Relaxed structures: BaZr0.75Ge0.25O3/PbHf0.75Ge0.25O3 on PbHf0.75Ge0.25O3(001)

Each layer is strained to the substrate's lattice, and an alloy is one ordered cell. In a superlattice, the layers' middles were held while the interfaces relaxed.

Bulk BaZr0.75Ge0.25O3, strained in its (001) plane, started from a⁻a⁻c⁻ tilts (BaZr0.75Ge0.25O3), relaxed in r2SCAN:
{"group": "P4/m", "cell": {"a": 5.718, "c": 8.399}, "sites": [["Ba", "4i", 0, 0.5, 0.2583], ["Ge", "1d", 0.5, 0.5, 0.5], ["O", "2g", 0, 0, 0.2525], ["O", "2h", 0.5, 0.5, 0.2626], ["O", "4j", 0.2118, 0.2891, 0], ["O", "4k", 0.2578, 0.7351, 0.5], ["Zr", "1a", 0, 0, 0], ["Zr", "1b", 0, 0, 0.5], ["Zr", "1c", 0.5, 0.5, 0]]}

A superlattice of the two layers (11 Ba, 6 Ge, 10 Hf, 72 O, 13 Pb and 8 Zr atoms), relaxed in r2SCAN:
120
Lattice="5.718 0 0 0 5.718 0 0.0032 -0.1363 49.5224" pbc="T T T"
Zr 0.023 0.029 0.024
O 4.028 1.185 0.013
O 1.223 1.665 0.028
Hf 2.854 2.897 0.036
O 4.552 4.018 0.05
O 1.671 4.521 0.058
O 5.704 0.017 2.136
Ba 2.865 0.019 2.185
Ba 0.01 2.874 2.186
O 2.87 2.864 2.203
Zr 0.002 0.01 4.208
O 1.52 1.482 4.208
O 4.247 1.525 4.215
Ge 2.864 2.867 4.211
O 1.478 4.211 4.204
O 4.205 4.252 4.211
Ba 2.86 0.004 6.235
Ba 0.002 2.865 6.235
O 2.859 2.866 6.198
O 0.003 0.004 6.283
Zr 0 0 8.398
O 4.066 1.211 8.398
O 1.211 1.652 8.398
Zr 2.859 2.859 8.398
O 4.507 4.066 8.398
O 1.652 4.507 8.398
O 5.718 0 10.518
Ba 2.859 0 10.567
O 2.859 2.859 10.603
Ba 5.718 2.859 10.567
Zr 5.718 0 12.596
O 1.515 1.474 12.596
O 4.244 1.515 12.596
Ge 2.859 2.859 12.596
O 1.474 4.203 12.596
O 4.203 4.244 12.596
Ba 2.859 0 14.626
O 2.859 2.859 14.59
Ba 5.718 2.859 14.626
O 5.718 0 14.675
Zr 5.715 -0.002 16.793
O 4.065 1.21 16.792
O 1.21 1.648 16.786
Zr 2.857 2.856 16.787
O 4.503 4.064 16.789
O 1.648 4.501 16.793
O 0.001 -0.005 18.91
Ba 5.716 2.856 18.949
Ba 2.846 -0.006 18.966
O 2.854 2.846 18.988
Zr 5.688 -0.002 20.986
O 1.503 1.48 20.981
O 4.241 1.516 20.979
Ge 2.85 2.835 20.965
O 1.484 4.208 20.976
O 4.203 4.232 20.961
Ba 5.69 2.818 22.987
O 2.855 2.96 22.96
Pb 2.745 5.475 22.985
O 0.077 5.648 23.05
Hf 5.701 -0.015 25.119
O 4.057 1.164 25.076
O 1.162 1.669 25.131
Hf 2.835 2.78 25.128
O 1.738 4.542 25.059
O 4.552 3.992 25.206
Pb 5.555 2.944 27.228
Pb 2.717 5.498 27.223
O 0.189 5.571 27.173
O 2.861 2.9 27.258
O 4.286 4.194 29.093
Hf 5.693 0.048 29.192
O 4.251 1.49 29.17
Ge 2.855 2.831 29.2
O 1.566 4.242 29.236
O 1.519 1.476 29.289
O 3.029 2.946 31.135
Pb 5.629 2.916 31.145
O 5.669 5.507 31.209
Pb 2.777 5.596 31.154
O 1.137 1.677 33.083
O 1.741 4.54 33.227
Hf 5.719 -0.052 33.258
O 3.979 1.073 33.29
Hf 2.86 2.807 33.258
O 4.583 3.936 33.434
Pb 2.837 0.01 35.346
O 0.178 0.075 35.3
O 2.702 2.651 35.389
Pb 0.027 2.779 35.383
O 4.207 4.175 37.146
Hf 5.72 -0.073 37.324
O 4.259 1.45 37.295
Ge 2.861 2.786 37.324
O 1.462 4.121 37.353
O 1.515 1.396 37.503
Pb 5.694 2.793 39.265
O 3.019 2.92 39.26
O 5.543 5.496 39.348
Pb 2.884 5.561 39.303
O 1.174 1.593 41.253
Hf 0.028 -0.089 41.381
O 3.988 1.016 41.403
Hf 2.86 2.772 41.373
O 1.734 4.471 41.351
O 4.612 3.853 41.472
O 5.656 5.515 43.441
Pb 3.007 0.085 43.501
O 2.919 2.617 43.523
Pb 5.58 2.92 43.514
O 4.311 3.991 45.417
Hf 0.121 -0.07 45.462
O 4.218 1.266 45.464
O 1.538 1.359 45.504
Ge 2.859 2.768 45.461
O 1.523 4.084 45.47
Pb 3 0.114 47.435
O 2.992 2.658 47.4
Pb 5.563 2.929 47.425
O 5.582 5.44 47.472
